Relaxed structures: Fm-3m TaC(100) on Pnma PdGe(101)

6 cells of TaC(100) on 2 of PdGe(101), with [03-1] along [010]; the film is strained by +4.8% and −3.6% in the plane and +0.0% along its normal. The learned potential PET-MAD placed the film on the substrate, for up to three pairs of terminations. DFT then relaxed up to 6 Å on each side of the interface, with the rest of the substrate held and the rest of the film rigid, and the same atoms of each slab alone.

The interface (36 C, 24 Ge, 24 Pd and 36 Ta atoms), relaxed in r2SCAN+rVV10:
120
Lattice="-7.0367 0 0 -3.5183 -8.5411 0 0 0 38.4" pbc="T T F"
Ge -7.918 -6.925 7.006
Ge -4.4 -6.925 7.006
Pd -7.916 -4.455 7.127
Pd -4.398 -4.455 7.127
Pd -6.163 -0.175 7.146
Pd -2.645 -0.175 7.146
Ge -4.4 -1.985 7.635
Ge -0.882 -1.985 7.635
Ge -6.157 -4.09 8.738
Ge -2.639 -4.09 8.738
Ge -9.671 -7.685 9.354
Ge -6.153 -7.685 9.354
Pd -7.911 -5.926 9.604
Pd -4.393 -5.926 9.604
Pd -6.159 -1.669 9.627
Pd -2.641 -1.669 9.627
Pd -7.917 -8.387 11.196
Pd -4.399 -8.387 11.196
Pd -6.156 -4.158 11.237
Pd -2.638 -4.158 11.237
Ge -7.918 -2.331 11.378
Ge -4.399 -2.331 11.378
Ge -7.916 -5.903 12.052
Ge -4.398 -5.903 12.052
Ge -9.675 -8.044 12.978
Ge -6.157 -8.044 12.978
Ge -6.152 -3.064 13.638
Ge -2.653 -3.064 13.631
Pd -2.645 -5.552 13.849
Pd -4.4 -1.251 13.843
Pd -0.88 -1.245 13.787
Pd -6.158 -5.545 13.856
Pd -9.637 -8.06 15.431
Pd -7.939 -3.73 15.441
Pd -4.388 -3.737 15.436
Pd -6.187 -8.061 15.45
Ge -7.888 -6.204 15.638
Ge -4.423 -6.234 15.641
Ge -0.878 -1.269 16.24
Ge -4.389 -1.261 16.414
Ge -2.683 -3.437 17.297
Ge -6.157 -3.309 17.316
Ge -9.67 -6.874 17.646
Ge -6.209 -7.051 18.02
Pd -4.475 -5.173 17.99
Pd -7.847 -5.124 18.011
Pd -2.496 -1.016 18.082
Pd -6.296 -0.797 18.061
C -3.939 -5.754 20.207
C -8.052 -4.356 20.184
C -2.205 -1.512 20.21
C -6.307 -0.114 20.2
C -6.893 -7.216 20.255
Ta -3.058 -3.635 20.311
C -5.126 -2.931 20.263
Ta -4.848 -7.951 20.364
Ta -8.919 -6.512 20.353
Ta -5.973 -4.963 20.37
Ta -7.196 -2.242 20.376
Ta -4.309 -0.897 20.38
Ta -9.79 -8.52 22.517
C -4.841 -7.924 22.471
Ta -6.877 -7.167 22.489
C -8.936 -6.497 22.484
Ta -3.953 -5.817 22.503
C -6.002 -5.062 22.479
Ta -8.105 -4.459 22.513
C -3.074 -3.643 22.46
Ta -5.137 -2.972 22.529
C -7.183 -2.22 22.474
Ta -2.188 -1.482 22.515
C -4.259 -0.815 22.472
Ta -4.869 -8 24.673
C -6.885 -7.205 24.726
Ta -8.937 -6.486 24.683
C -3.955 -5.779 24.719
Ta -5.98 -5.004 24.686
C -8.06 -4.367 24.72
Ta -3.037 -3.569 24.69
C -5.124 -2.934 24.739
Ta -7.185 -2.227 24.685
C -2.202 -1.511 24.724
Ta -4.274 -0.855 24.683
C -6.301 -0.083 24.719
C -4.834 -7.915 26.936
Ta -6.886 -7.203 26.936
C -8.939 -6.492 26.936
Ta -3.954 -5.78 26.936
C -6.007 -5.068 26.936
Ta -8.059 -4.356 26.936
C -3.075 -3.645 26.936
Ta -5.127 -2.933 26.936
C -7.18 -2.221 26.936
Ta -2.195 -1.509 26.936
C -4.248 -0.797 26.936
Ta -6.3 -0.086 26.936
Ta -4.833 -7.913 29.106
Ta -8.938 -6.489 29.106
Ta -6.006 -5.066 29.106
Ta -3.074 -3.642 29.106
Ta -7.179 -2.219 29.106
Ta -4.247 -0.795 29.106
C -6.886 -7.2 29.18
C -3.954 -5.777 29.18
C -8.059 -4.353 29.18
C -5.127 -2.93 29.18
C -2.195 -1.506 29.18
C -6.299 -0.083 29.18
Ta -6.883 -7.198 31.235
Ta -3.951 -5.774 31.235
Ta -8.056 -4.351 31.235
Ta -5.124 -2.927 31.235
Ta -2.192 -1.504 31.235
Ta -6.297 -0.08 31.235
C -4.83 -7.911 31.455
C -8.935 -6.487 31.455
C -6.003 -5.064 31.455
C -3.071 -3.64 31.455
C -7.176 -2.217 31.455
C -4.244 -0.793 31.455

The strained slab of Fm-3m TaC(100) alone (36 C and 36 Ta atoms), relaxed in r2SCAN+rVV10:
72
Lattice="-7.0367 0 0 -3.5183 -8.5411 0 0 0 25.6" pbc="T T F"
C -6.891 -7.168 7.173
C -3.959 -5.745 7.173
C -8.064 -4.321 7.173
C -5.132 -2.898 7.173
C -2.2 -1.474 7.173
C -6.305 -0.051 7.173
Ta -4.839 -7.88 7.374
Ta -8.943 -6.456 7.374
Ta -6.011 -5.033 7.374
Ta -3.079 -3.609 7.374
Ta -7.184 -2.186 7.374
Ta -4.252 -0.762 7.374
C -4.839 -7.88 9.44
C -8.944 -6.457 9.44
C -6.011 -5.033 9.44
C -3.079 -3.61 9.44
C -7.184 -2.186 9.44
C -4.252 -0.763 9.44
Ta -6.891 -7.168 9.502
Ta -3.959 -5.745 9.502
Ta -8.064 -4.321 9.502
Ta -5.132 -2.898 9.502
Ta -2.2 -1.474 9.502
Ta -6.305 -0.051 9.502
Ta -4.838 -7.878 11.652
C -6.891 -7.166 11.703
Ta -8.943 -6.455 11.652
C -3.959 -5.743 11.703
Ta -6.011 -5.031 11.652
C -8.063 -4.319 11.703
Ta -3.079 -3.608 11.652
C -5.131 -2.896 11.703
Ta -7.184 -2.184 11.652
C -2.199 -1.472 11.703
Ta -4.252 -0.761 11.652
C -6.304 -0.049 11.703
C -4.838 -7.88 13.907
Ta -6.891 -7.168 13.907
C -8.943 -6.456 13.907
Ta -3.959 -5.745 13.907
C -6.011 -5.033 13.907
Ta -8.064 -4.321 13.907
C -3.079 -3.609 13.907
Ta -5.132 -2.897 13.907
C -7.184 -2.186 13.907
Ta -2.2 -1.474 13.907
C -4.252 -0.762 13.907
Ta -6.304 -0.051 13.907
Ta -4.838 -7.878 16.077
Ta -8.943 -6.454 16.077
Ta -6.011 -5.031 16.077
Ta -3.079 -3.607 16.077
Ta -7.183 -2.184 16.077
Ta -4.251 -0.76 16.077
C -6.89 -7.165 16.152
C -3.958 -5.742 16.152
C -8.063 -4.318 16.152
C -5.131 -2.894 16.152
C -2.199 -1.471 16.152
C -6.304 -0.048 16.152
Ta -6.888 -7.162 18.206
Ta -3.956 -5.739 18.206
Ta -8.06 -4.315 18.206
Ta -5.128 -2.892 18.206
Ta -2.196 -1.468 18.206
Ta -6.301 -0.045 18.206
C -4.835 -7.876 18.427
C -8.94 -6.452 18.427
C -6.008 -5.029 18.427
C -3.076 -3.605 18.427
C -7.181 -2.182 18.427
C -4.249 -0.758 18.427

The interface (36 C, 24 Ge, 24 Pd and 36 Ta atoms), relaxed in r2SCAN+rVV10:
120
Lattice="-7.0367 0 0 -3.5183 -8.5411 0 0 0 38.4" pbc="T T F"
Ge -6.163 -4.045 6.771
Ge -2.644 -4.045 6.771
Ge -9.673 -7.684 7.294
Ge -6.154 -7.684 7.294
Pd -7.913 -5.831 7.565
Pd -4.395 -5.831 7.565
Pd -6.16 -1.659 7.699
Pd -2.642 -1.659 7.699
Pd -7.92 -8.333 9.162
Pd -4.402 -8.333 9.162
Pd -6.158 -4.162 9.247
Pd -2.64 -4.162 9.247
Ge -7.919 -2.298 9.319
Ge -4.401 -2.298 9.319
Ge -7.918 -5.888 10.004
Ge -4.399 -5.888 10.004
Ge -9.678 -8.034 10.94
Ge -6.16 -8.034 10.94
Ge -6.156 -3.061 11.607
Ge -2.638 -3.061 11.607
Pd -6.157 -5.551 11.811
Pd -2.639 -5.551 11.811
Pd -4.398 -1.252 11.779
Pd -0.88 -1.252 11.779
Pd -9.626 -8.029 13.411
Pd -6.227 -8.031 13.42
Pd -7.851 -3.723 13.41
Pd -4.479 -3.728 13.417
Ge -4.384 -6.256 13.629
Ge -7.945 -6.201 13.621
Ge -0.871 -1.195 14.193
Ge -4.453 -1.228 14.321
Ge -2.639 -3.314 15.11
Ge -6.136 -3.44 15.348
Ge -6.164 -6.874 15.857
Pd -4.213 -5.169 15.894
Pd -8.013 -5.133 15.959
Pd -2.55 -0.852 16.006
Pd -6.317 -0.928 16.066
Ge -9.463 -7.069 16.433
Pd -4.546 -7.532 17.626
Pd -3.008 -3.166 17.618
Ge -4.397 -0.991 17.765
Pd -5.906 -3.185 17.851
Ge -1.002 -1.522 17.889
Pd -7.429 -6.942 18.218
Ge -4.3 -5.184 18.44
Ge -8.066 -4.433 18.435
C -9.961 -8.238 20.405
C -7.031 -6.809 20.398
C -4.077 -5.362 20.433
C -8.189 -3.965 20.434
C -5.246 -2.531 20.444
C -2.321 -1.092 20.449
Ta -5.04 -7.619 20.53
Ta -4.389 -0.411 20.537
Ta -9.145 -6.264 20.556
Ta -6.108 -4.587 20.561
Ta -3.15 -3.11 20.551
Ta -7.236 -1.721 20.553
Ta -9.956 -8.227 22.718
C -4.978 -7.522 22.655
Ta -6.995 -6.72 22.697
C -9.079 -6.106 22.659
Ta -4.073 -5.319 22.674
C -6.135 -4.66 22.678
Ta -8.185 -3.966 22.674
C -3.198 -3.24 22.671
Ta -5.275 -2.597 22.726
C -7.305 -1.812 22.685
Ta -2.346 -1.163 22.72
C -4.382 -0.397 22.696
C -9.951 -8.223 24.929
Ta -4.992 -7.566 24.873
C -7.018 -6.798 24.915
Ta -9.09 -6.13 24.872
C -4.081 -5.368 24.913
Ta -6.151 -4.714 24.868
C -8.191 -3.954 24.917
Ta -3.19 -3.184 24.871
C -5.259 -2.532 24.937
Ta -7.285 -1.777 24.892
C -2.326 -1.109 24.932
Ta -4.363 -0.344 24.896
Ta -9.95 -8.222 27.135
C -4.965 -7.51 27.135
Ta -7.018 -6.798 27.135
C -9.07 -6.087 27.135
Ta -4.086 -5.375 27.135
C -6.138 -4.663 27.135
Ta -8.191 -3.951 27.135
C -3.206 -3.239 27.135
Ta -5.259 -2.528 27.135
C -7.311 -1.816 27.135
Ta -2.327 -1.104 27.135
C -4.379 -0.392 27.135
Ta -4.965 -7.508 29.305
Ta -9.069 -6.084 29.305
Ta -6.137 -4.661 29.305
Ta -3.205 -3.237 29.305
Ta -7.31 -1.814 29.305
Ta -4.378 -0.39 29.305
C -9.949 -8.219 29.38
C -7.017 -6.795 29.38
C -4.085 -5.372 29.38
C -8.19 -3.948 29.38
C -5.258 -2.525 29.38
C -2.326 -1.101 29.38
Ta -9.946 -8.216 31.434
Ta -7.014 -6.793 31.434
Ta -4.083 -5.369 31.434
Ta -8.187 -3.946 31.434
Ta -5.255 -2.522 31.434
Ta -2.323 -1.099 31.434
C -4.962 -7.506 31.654
C -9.066 -6.082 31.654
C -6.135 -4.659 31.654
C -3.203 -3.235 31.654
C -7.307 -1.812 31.654
C -4.375 -0.388 31.654
